Relaxed crystal structures

KBPO4F (Cc), relaxed in r2SCAN0:
{"group": "Cc", "cell": {"a": 4.284, "b": 7.867, "c": 12.079, "beta": 90.37}, "sites": [["K", "4a", 0, 0.1511, 0], ["B", "4a", 0.0946, 0.1602, 0.6997], ["P", "4a", 0.0881, 0.4833, 0.78], ["O", "4a", 0.237, 0.3204, 0.7318], ["O", "4a", 0.3369, 0.0319, 0.6928], ["O", "4a", 0.3523, 0.3828, 0.2773], ["O", "4a", 0.4726, 0.0307, 0.3943], ["F", "4a", 0.4702, 0.3262, 0.0918]]}

LiPF6 (P-31c), relaxed in r2SCAN0:
{"group": "P-31c", "cell": {"a": 4.66, "c": 8.492}, "sites": [["Li", "2b", 0, 0, 0], ["P", "2d", "2/3", "1/3", 0.25], ["F", "12i", 0.3843, 0.0559, 0.1408]]}

NaPF6 (Ia-3), relaxed in r2SCAN0:
{"group": "Ia-3", "cell": {"a": 8.978}, "sites": [["Na", "8b", 0.25, 0.25, 0.25], ["P", "8a", 0, 0, 0], ["F", "48e", 0.1081, 0.129, 0.9415]]}
